Relaxed surfaces of W9S17Se13 (P1)

Miller indices refer to the conventional cell with roughly a = 9.6 Å, b = 9.5 Å, c = 11.3 Å, alpha = 85.8°, beta = 98.4°, gamma = 120.2°. A slab's termination, or an adsorbate's site, needn't be the most stable one. Unless it was free, the lattice is the bulk crystal's, which may come from another functional.

A (001) slab (17 S, 13 Se and 9 W atoms), relaxed in r2SCAN+rVV10 with the first 9 atoms held:
39
Lattice="9.5312 0 0 -4.7223 8.2792 0 0 0 23.0483" pbc="T T F"
S 6.373 3.661 10.623
S 1.58 0.901 10.688
S 4.763 0.905 10.683
S 7.925 0.903 10.665
S 0.003 3.664 10.673
S 3.184 3.661 10.685
S -1.572 6.408 10.665
S 1.593 6.434 10.67
S 4.783 6.418 10.689
Se 6.357 3.661 7.377
S 1.58 0.9 7.569
S 4.744 0.893 7.557
S 7.943 0.885 7.552
S 0.026 3.66 7.551
S 3.168 3.665 7.565
S -1.565 6.436 7.555
S 1.609 6.421 7.554
S 4.77 6.433 7.56
W 1.591 2.74 9.126
W 4.754 2.733 9.108
W 7.965 2.732 9.095
W 0.017 5.499 9.108
W 3.188 5.504 9.124
W 6.365 5.517 9.101
W -1.557 8.261 9.127
W 1.614 8.261 9.108
W 4.797 8.257 9.126
Se -0.197 1.046 13.822
Se -1.215 7.243 13.845
Se 5.723 3.05 13.894
Se 2.338 5.071 13.916
Se -3.341 6.549 14.619
Se 7.273 0.309 14.705
Se 0.199 4.467 14.753
Se 3.693 2.36 14.882
Se 6.59 4.426 15.58
Se 3.081 6.47 15.63
Se 4.194 0.201 15.714
Se 0.547 2.313 15.651

A (001) slab (17 S, 13 Se and 9 W atoms), relaxed in r2SCAN+rVV10 with the first 9 atoms held:
39
Lattice="9.5312 0 0 -4.7223 8.2792 0 0 0 22.9065" pbc="T T F"
Se 6.357 3.659 12.218
S 1.581 0.898 12.409
S 4.738 0.895 12.404
S 7.947 0.885 12.399
S 0.029 3.657 12.396
S 3.172 3.673 12.424
S -1.567 6.44 12.405
S 1.607 6.424 12.394
S 4.769 6.425 12.419
Se 2.097 1.852 7.33
Se -1.524 3.979 7.386
Se 0.911 8 7.447
Se 4.421 5.983 7.475
Se -0.021 1.227 8.185
Se 5.942 3.234 8.251
Se 2.388 5.256 8.438
Se -1.191 7.401 8.362
Se 6.456 1.095 9.146
Se 2.847 3.059 9.194
Se -0.804 5.239 9.228
Se 5.193 7.403 9.173
W 7.961 2.732 13.943
W 1.591 2.739 13.97
W 4.756 2.732 13.957
W 0.017 5.501 13.956
W 3.187 5.507 13.974
W 6.37 5.513 13.953
W -1.56 8.262 13.975
W 1.615 8.262 13.956
W 4.797 8.257 13.971
S 1.577 0.902 15.533
S 4.76 0.904 15.525
S 7.929 0.905 15.516
S 0.001 3.663 15.516
S 3.184 3.662 15.528
S 6.366 3.659 15.482
S -1.569 6.415 15.521
S 1.599 6.428 15.521
S 4.787 6.418 15.529
